Relaxed surfaces of PtSr2 (R-3m)

Miller indices refer to the conventional cell with roughly a = 4.5 Å, c = 19.8 Å. A slab's termination, or an adsorbate's site, needn't be the most stable one. Unless it was free, the lattice is the bulk crystal's, which may come from another functional.

A (0001) slab (2 Pt and 4 Sr atoms), relaxed in r2SCAN+rVV10:
6
Lattice="4.3812 0 0 -2.1906 3.7942 0 0 0 25.4238" pbc="T T F"
Sr 0 0 7.767
Pt 0 2.529 9.327
Sr 2.191 1.265 10.912
Sr 0 2.529 14.512
Pt 2.191 1.265 16.097
Sr 0 0 17.657
